Relaxed point defects in NaBC4N4 (Fd-3m)

Each is one defect in a periodic cell, named by the atoms that it adds and removes. Nearby atoms may have rearranged, and its site needn't be the most stable one. Unless it was free, the lattice is the bulk crystal's, which may come from another functional.

One interstitial N atom (B8C32N33Na8, charge +3), loosely relaxed in r2SCAN:
81
Lattice="0 0 11.7897 0 -11.7897 0 11.7897 0 0" pbc="T T T"
N 2.793 -11.542 0.042
C 2.974 -5.143 0.228
N 5.951 -2.995 0.154
N 9.11 -0.06 0.17
C 0.856 -3.667 0.276
C 6.551 -9.409 0.585
C 8.419 -11.168 0.806
B 1.799 -4.555 1.173
Na 1.393 -10.129 1.398
B 7.434 -10.236 1.628
Na 7.339 -4.401 1.595
C 0.976 -5.606 2.018
C 2.676 -3.64 2.131
C 6.502 -11.137 2.537
C 8.258 -9.213 2.515
N 0.23 -11.719 2.739
N 0.28 -6.215 2.718
N 3.298 -2.975 2.85
N 2.778 -8.879 2.896
N 5.923 -5.809 2.907
N 8.87 -3.159 2.855
N 8.87 -8.463 3.154
N 5.831 -0.032 3.19
C 11.389 -0.625 3.422
C 9.569 -2.478 3.479
C 3.456 -8.276 3.614
C 5.293 -6.487 3.605
Na 4.391 -1.506 4.422
B 10.5 -1.538 4.354
B 4.384 -7.391 4.545
Na 10.32 -7.057 4.459
C 11.394 -2.472 5.269
C 9.592 -0.625 5.267
C 5.251 -8.303 5.515
C 3.494 -6.463 5.47
N 2.764 -0.226 5.585
N 11.634 -8.553 5.793
N 8.922 -11.747 5.937
N 0.231 -3.158 5.963
N 5.587 -2.857 6.022
N 8.637 -6.073 6.241
N 2.871 -5.79 6.178
C 2.13 -11.314 6.259
N 5.856 -8.932 6.277
C 0.478 -9.309 6.406
C 6.2 -3.507 6.759
C 7.951 -5.426 6.917
Na 7.492 -10.43 7.148
B 1.347 -10.34 7.233
Na 1.422 -4.473 7.512
B 7.095 -4.37 7.729
C 2.444 -9.539 8.069
C 0.451 -11.178 8.234
N 3.302 -9.006 8.637
C 8.042 -3.437 8.601
N 5.965 -11.517 8.744
N 11.699 -5.903 8.655
N 8.061 -8.79 8.882
C 6.15 -4.996 8.889
N 2.972 -3.199 8.915
N 11.601 -0.025 8.965
Na 5.599 -9.111 9.205
N 8.743 -2.762 9.234
C 10.963 -6.548 9.278
C 8.932 -8.233 9.409
C 5.334 -0.442 9.403
C 3.573 -2.384 9.482
N 5.464 -5.218 9.817
B 10.011 -7.392 10.223
B 4.434 -1.355 10.339
Na 10.386 -1.424 10.472
N 5.128 -5.629 11.002
C 10.905 -8.336 11.128
C 9.166 -6.402 11.133
C 3.483 -0.438 11.204
N 3.92 -5.295 11.337
C 5.345 -2.249 11.292
N 0.135 -2.986 11.468
N 5.949 -8.842 11.561
N 11.614 -8.976 11.787
N 8.509 -5.69 11.77
